Relaxed structures: amorphous Ga10Ge6S84

A learned potential made each cell by melting and quenching, and set its density. DFT then relaxed only the atoms.

A cell of the glass (Ga8Ge5S67), relaxed in r2SCAN-D3:
80
Lattice="12.9423 0 0 0 12.9423 0 0 0 12.9423" pbc="T T T"
S 2.293 9.421 0.105
S 6.827 4.148 0.173
Ge 6.167 0.779 0.441
S 7.708 12.15 0.489
Ga 10.241 6.445 0.622
S 4.979 7.355 0.571
S 11.147 8.572 0.721
S 10.415 2.02 1.126
S 11.815 3.498 1.127
S 1.787 5.872 1.249
S 8.068 6.775 1.383
S 4.304 0.112 1.587
S 6.839 2.662 1.567
Ga 2.938 7.74 1.655
S 11.149 5.072 2.23
S 8.251 8.65 2.16
S 12.51 8.497 2.258
S 12.899 10.477 2.534
S 1.84 2.709 2.743
Ge 2.364 4.803 3.097
S 11.078 11.294 3.16
Ga 9.699 1.861 3.295
S 4.601 5.29 3.268
S 4.834 0.452 3.527
S 8.313 0.109 3.607
S 6.821 8.189 3.632
S 2.972 8.824 3.604
S 8.629 3.882 4.021
Ga 2.949 1.505 4.3
S 6.519 9.919 4.655
S 1.289 0.053 4.884
S 11.381 2.134 4.861
S 1.407 5.668 4.91
S 6.993 3.426 5.059
S 4.864 6.062 5.163
Ge 2.963 7.252 5.159
S 11.092 10.936 5.166
S 10.622 8.912 5.335
S 8.456 12.803 5.652
S 10.469 3.677 5.836
S 2.055 11.352 5.806
S 3.833 2.758 6.023
S 12.227 8.105 6.264
Ga 7.68 1.776 6.486
S 7.231 9.346 6.551
S 4.317 1.152 7.189
S 2.751 8.19 7.185
S 9.367 3.153 7.409
S 5.702 9.579 7.863
S 1.826 11.669 7.888
S 0.257 1.509 8.01
S 4.587 7.828 8.039
S 6.095 1.493 8.099
S 12.902 12.36 8.138
S 9.385 7.109 8.321
Ga 11.608 7.485 8.432
S 12.878 5.604 8.597
S 9.577 11.053 8.661
S 6.903 4.442 9.508
S 8.105 12.159 9.504
S 12.317 2.233 9.679
S 12.312 9.021 9.954
Ge 8.904 6.928 10.451
Ge 10.491 10.077 10.505
S 0.495 5.703 10.582
S 6.77 6.208 10.568
S 2.44 6.239 10.731
S 3.606 4.497 10.756
Ga 7.194 2.947 11.199
S 5.663 1.239 11.307
S 0.271 1.35 11.34
S 2.294 1.574 11.287
S 9.269 2.032 11.322
S 10.235 5.517 11.53
S 8.828 8.917 11.493
Ga 8.945 12.763 11.613
S 10.936 11.732 11.865
S 2.85 3.313 12.248
S 3.98 10.395 12.672
S 5.617 9.107 12.854

A cell of the glass (Ga8Ge5S68), relaxed in r2SCAN-D3:
81
Lattice="12.997 0 0 0 12.997 0 0 0 12.997" pbc="T T T"
S 5.554 11.623 0.154
Ge 12.077 1.059 0.278
S 2.267 0.573 0.379
S 0.239 2.965 0.526
S 7.196 10.441 0.51
S 12.158 8.877 0.92
Ga 9.066 0.056 1.181
S 0.935 6.201 1.318
S 1.026 8.357 1.458
S 2.828 5.618 1.638
S 10.91 0.883 2.123
S 10.354 5.475 2.187
Ge 5.464 12.499 2.226
S 7.507 3.873 2.357
S 4.684 1.509 2.623
S 11.044 9.286 2.617
S 7.448 7.798 2.663
Ga 9.714 7.497 2.999
S 4.244 10.785 2.98
S 7.638 12.85 2.96
Ga 6.751 2.048 3.432
S 9.216 4.346 3.454
S 4.03 7.655 4.191
S 12.609 4.072 4.339
S 4.688 5.83 4.73
Ge 7.449 7.807 4.836
S 3.533 11.091 4.892
S 12.94 11.692 5.051
S 10.897 11.897 5.126
S 9.548 7.406 5.349
S 12.856 2.308 5.357
S 1.075 6.844 5.492
S 6.854 2.32 5.653
S 12.446 5.586 5.729
S 6.478 5.903 5.704
Ga 4.542 9.269 5.806
S 10.094 10.21 5.83
S 6.735 9.543 5.973
S 6.255 0.417 6.219
S 10.984 2.121 6.282
S 0.5 10.219 6.272
S 3.391 1.801 6.782
S 3.778 4.886 7.103
S 2.296 3.558 7.217
S 2.139 0.335 7.376
Ga 2.203 6.721 7.447
S 7.737 12.684 7.388
Ga 11.581 9.754 7.564
S 3.425 8.68 7.786
S 11.389 7.621 8.082
S 11.416 1.616 8.209
S 8.921 4.8 8.672
S 7.919 1.154 8.913
S 8.117 9.015 9.119
S 11.427 11.357 9.109
S 6.112 1.994 9.206
S 12.303 3.191 9.177
S 2.145 0.218 9.444
S 1.45 6.028 9.409
S 5.624 6.217 9.421
Ge 4.905 8.259 9.589
S 6.345 9.961 9.578
Ge 12.657 7.264 9.87
Ga 10.642 4.507 9.988
S 3.977 12.47 9.983
Ga 7.804 6.021 10.17
S 5.075 1.045 10.729
S 8.664 8.013 10.814
S 0.364 9.215 10.755
S 11.577 10.229 10.83
S 11.59 6.038 11.36
S 3.589 8.605 11.405
S 10.649 0.885 11.481
S 8.896 1.661 12.155
S 7.717 4.838 12.2
S 9.437 3.802 12.273
S 1.948 2.381 12.501
S 8.792 11.434 12.657
S 0.609 12.509 12.687
S 4.733 7.576 12.765
S 3.954 5.671 12.88

A cell of the glass (Ga8Ge5S68), relaxed in r2SCAN-D3:
81
Lattice="12.997 0 0 0 12.997 0 0 0 12.997" pbc="T T T"
S 4.548 7.473 0.171
S 10.912 9.476 0.194
S 11.294 2.033 0.37
S 7.917 3.633 0.53
S 7.181 9.501 0.774
S 3.216 12.653 0.783
S 8.407 12.946 0.902
S 9.762 6.467 1.028
S 5.104 9.142 1.077
Ga 12.136 5.943 1.167
S 2.918 1.68 1.295
Ge 9.325 1.883 1.29
S 0.657 7.567 1.376
S 4.981 5.788 1.492
S 0.014 12.003 1.523
Ga 6.3 0.102 1.722
Ge 11.799 10.195 2.167
S 5.736 2.308 2.328
S 8.802 5.721 2.578
S 1.597 1.903 2.796
S 12.272 4.608 2.973
S 12.879 8.452 3.072
S 5.317 6.509 3.319
S 5.649 11.758 3.387
S 9.472 2.164 3.502
S 10.377 11.073 3.573
Ge 10.248 4.238 3.667
S 5.753 2.676 4.304
S 3.532 7.075 4.265
S 7.422 12.13 4.426
S 2.286 0.844 4.478
S 2.39 5.423 4.624
S 0.801 12.518 4.884
S 9.253 7.854 5.305
Ga 10.509 9.789 5.417
Ga 6.853 1 5.476
S 9.915 4.74 5.842
S 10.762 6.588 5.932
S 12.41 0.695 5.968
S 3.142 4.323 6.18
S 12.557 9.348 6.186
S 5.062 9.833 6.574
S 4.946 0.353 6.769
S 8.398 1.864 6.791
S 9.371 11.086 6.956
S 2.55 7.619 7.524
S 5.774 11.246 7.613
S 6.761 5.506 7.791
S 12.763 0.401 7.912
Ga 2.294 5.402 8.027
S 1.686 1.344 8.175
S 4.911 1.75 8.223
Ge 12.216 9.56 8.341
Ga 7.155 2.249 8.572
S 0.222 4.855 8.619
S 6.039 7.233 8.55
S 10.447 11.035 8.659
S 7.777 8.35 9.025
S 1.039 10.536 9.162
S 7.196 4.367 9.444
S 11.326 7.876 9.446
Ge 2.36 8.741 9.391
S 4.493 11.512 9.477
S 3.775 4.398 9.591
S 10.649 2.715 9.686
S 2.044 1.016 10.137
Ga 0.021 6.514 10.09
S 4.337 9.639 10.146
S 9.78 0.919 10.17
S 7.757 1.106 10.457
S 8.146 8.188 10.988
S 1.781 7.489 11.088
S 1.325 2.642 11.159
S 2.849 4.073 11.329
Ga 10.966 3.522 11.747
S 7.469 10.019 11.854
S 12.445 5.2 12.027
S 11.163 11.215 12.106
S 8.975 4.766 12.304
S 0.116 11.641 12.478
S 4.983 12.929 12.826

A cell of the glass (Ga8Ge5S68), relaxed in r2SCAN-D3:
81
Lattice="12.997 0 0 0 12.997 0 0 0 12.997" pbc="T T T"
S 0.382 3.829 0.412
S 0.308 8.53 0.472
S 4.257 11.312 0.563
S 3.751 7.728 1.027
S 0.643 10.477 1.01
S 3.92 5.604 1.085
S 11.431 8.162 1.228
S 6.987 8.521 1.176
S 5.549 2.638 1.491
S 9.552 3.015 1.48
Ge 9.734 11.898 1.831
S 7.628 12.928 1.81
S 8.298 5.67 2.01
S 1.946 0.95 2.059
Ge 7.568 2.213 2.227
Ga 3.122 12.046 2.449
S 6.901 7.116 2.617
S 11.353 0.047 2.785
S 3.058 4.985 2.789
S 9.172 10.053 2.873
S 1.575 10.402 2.86
S 11.694 7.69 3.216
S 11.346 5.675 3.32
Ga 4.637 3.379 3.469
S 9.366 5.428 3.77
S 5.308 10.114 3.869
Ge 1.753 1.598 4.122
S 4.548 12.038 4.2
S 0.311 3.241 4.255
Ga 7.466 10.583 4.262
S 7.584 2.54 4.453
S 6.422 4.23 4.63
S 3.694 2.036 5.047
Ga 11.338 12.801 5.014
S 0.843 12.892 5.573
S 2.59 8.408 5.663
S 7.68 12.33 5.726
S 8.236 8.828 5.815
S 10.979 10.582 5.796
S 1.17 7.001 5.917
S 4.414 7.23 5.887
Ga 12.196 2.839 6.161
S 3.631 5.394 6.187
S 10.468 1.411 6.256
S 9.815 4.821 6.972
S 11.882 4.802 7.231
S 0.445 1.017 7.324
S 6.812 11.402 7.302
S 2.039 5.853 7.439
S 7.914 9.649 7.569
S 10.357 10.948 7.669
S 7.461 2.888 8.053
S 2.282 1.264 8.301
S 9.036 6.086 8.339
S 5.488 3.032 8.549
S 1.284 10.78 8.494
S 11.221 9.482 8.83
S 2.619 9.291 8.998
S 5.137 4.983 9.151
S 12.66 10.673 9.731
S 8.545 2.724 9.809
S 12.413 2.316 10.035
S 4.703 12.828 10.171
Ge 9.016 4.878 10.277
Ge 1.402 1.481 10.433
S 2.943 9.459 11.009
S 5.661 4.9 11.137
S 2.882 2.911 11.432
S 10.858 5.365 11.356
S 7.385 5.966 11.415
Ga 3.231 11.686 11.501
S 8.998 11.934 11.479
S 5.665 1.037 11.551
S 1.215 12.697 11.69
S 7.349 10.732 11.786
Ga 11.675 3.342 11.93
S 1.666 4.472 11.971
S 10.076 1.943 12.806
S 10.469 11.336 12.764
S 5.349 8.085 12.884
Ga 6.213 12.34 12.92

A cell of the glass (Ga8Ge5S68), relaxed in r2SCAN-D3:
81
Lattice="12.997 0 0 0 12.997 0 0 0 12.997" pbc="T T T"
Ge 7.071 11.508 0.232
Ga 3.529 11.838 0.442
S 9.18 6.154 0.492
Ge 0.19 4.16 0.614
S 9.643 8.178 0.68
S 2.361 4.274 1.023
S 12.213 2.183 1.155
S 0.218 11.988 1.196
S 1.8 10.663 1.274
S 3.534 0.999 1.491
S 5.303 10.616 1.452
Ga 5.805 1.407 1.64
S 10.476 3.031 1.822
S 8.703 11.188 1.757
S 12.318 5.751 1.988
S 5.964 3.709 2.127
S 8.7 12.988 2.679
S 6.266 7.474 2.753
S 12.029 11.417 2.781
S 4.263 7.199 3.148
S 7.638 3.796 3.242
S 6.772 0.354 3.494
Ga 5.756 11.201 3.63
S 12.465 4.729 3.733
S 10.765 3.453 3.796
Ga 7.269 5.942 4.083
S 11.842 12.779 4.302
S 2.831 9.818 4.532
S 4.405 4.077 4.628
S 7.34 9.863 4.638
S 9.173 6.667 4.977
S 3.75 8.049 4.972
S 4.015 11.458 5.005
S 4.596 2.164 5.345
S 5.68 5.199 5.669
S 8.397 1.65 5.801
S 8.107 11.269 5.936
S 0.132 12.365 5.866
S 1.425 0.944 6.008
S 9.518 5.047 6.248
Ga 6.367 2.105 6.788
S 0.336 2.527 6.763
S 9.598 10.068 6.841
S 12.899 7.272 7.13
S 9.674 1.754 7.36
S 5.929 0.033 7.686
S 9.953 5.881 8.061
S 12.008 5.779 8.228
S 12.748 9.027 8.195
S 6.83 3.49 8.532
S 5.278 9.795 8.566
S 3.343 2.139 8.708
S 12.763 2.062 8.68
S 6.667 8.281 8.68
S 9.452 10.54 8.773
S 10.989 12.053 8.861
S 4.154 5.658 8.975
Ga 8.314 1.883 9.255
S 7.089 12.95 9.34
S 1.251 9.114 9.596
Ga 4.752 3.603 9.664
Ge 1.574 2.7 9.848
Ge 5.575 6.921 10.119
S 1.431 4.86 10.516
Ga 5.153 10.082 10.837
S 11.408 12.33 10.808
S 7.274 5.585 10.882
S 9.679 2.24 11.002
S 0.637 7.97 11.202
S 3.856 11.858 11.266
S 12.622 4.697 11.494
S 7.376 10.267 11.516
S 9.795 0.303 11.689
S 4.517 8.038 11.66
S 1.465 1.495 11.757
S 4.964 3.287 11.919
S 10.491 8.932 11.978
S 12.517 9.161 12.427
S 6.813 0.657 12.804
Ge 3.095 2.552 12.808
S 7.238 5.995 12.904

A cell of the glass (Ga8Ge4S66), relaxed in r2SCAN-D3:
78
Lattice="12.8355 0 0 0 12.8355 0 0 0 12.8355" pbc="T T T"
S 8.219 12.437 0.041
S 6.282 12.438 0.154
S 5.762 1.665 0.354
S 4.416 4.858 0.544
S 3.744 1.318 0.646
S 1.086 3.404 0.814
S 4.693 8.211 0.95
Ga 2.734 9.354 1.315
S 8.499 9.12 1.557
Ga 9.357 7.085 1.673
S 7.784 5.438 2.085
S 1.16 7.845 2.068
S 8.835 0.007 2.233
S 1.992 3.522 2.7
S 3.469 11.038 2.717
S 8.986 3.983 2.766
S 12.64 12.488 2.832
S 5.239 7.828 2.86
S 7.15 0.027 3.215
S 10.79 6.675 3.527
S 2.176 6.864 3.551
S 1.16 5.06 3.725
Ga 8.566 9.513 3.716
S 12.12 1.262 4.047
Ga 4.874 9.792 4.023
Ga 1.632 11.852 3.997
S 10.278 4.829 4.131
S 6.879 11.042 4.345
S 10.537 10.166 4.575
S 2.551 0.821 5.038
S 7.748 7.782 5.031
S 1.182 10.254 5.519
S 11.092 0.805 5.748
S 6.351 4.58 5.912
S 4.005 12.586 5.992
S 4.592 9.149 6.157
S 5.301 2.73 6.489
Ge 10.026 9.735 6.64
Ge 3.024 10.633 6.635
S 1.142 6.597 6.795
S 8.688 7.918 6.816
S 8.041 4.564 6.969
S 2.897 5.507 7.016
S 12.417 5.288 7.073
S 12.504 0.476 7.235
S 6.656 1.592 7.447
S 8.333 11.123 7.397
S 11.567 9.673 8.159
S 4.073 6.484 8.379
Ga 11.451 11.893 8.675
S 9.136 12.232 8.845
S 10.09 2.39 8.875
S 7.637 5.133 8.914
S 11.476 5.734 8.852
S 2.571 10.554 8.851
S 6.403 1.807 9.482
S 5.778 11.198 9.639
S 3.892 11.909 9.678
Ga 8.197 3.129 9.877
S 6.816 8.211 10.117
S 12.508 4.783 10.34
Ga 3.762 5.448 10.336
S 8.876 8.313 10.3
S 2.935 3.333 10.382
Ge 11.507 2.766 10.512
S 0.295 1.23 10.608
S 1.244 7.751 10.577
S 12.015 12.344 10.822
S 9.418 6.481 11.172
S 5.97 9.742 11.161
S 5.575 5.318 11.762
S 2.537 6.814 11.828
S 0.375 9.144 11.812
S 8.521 3.387 12.122
S 1.819 10.469 12.413
S 10.368 2.606 12.484
Ge 3.027 3.233 12.549
S 10.697 6.689 12.745
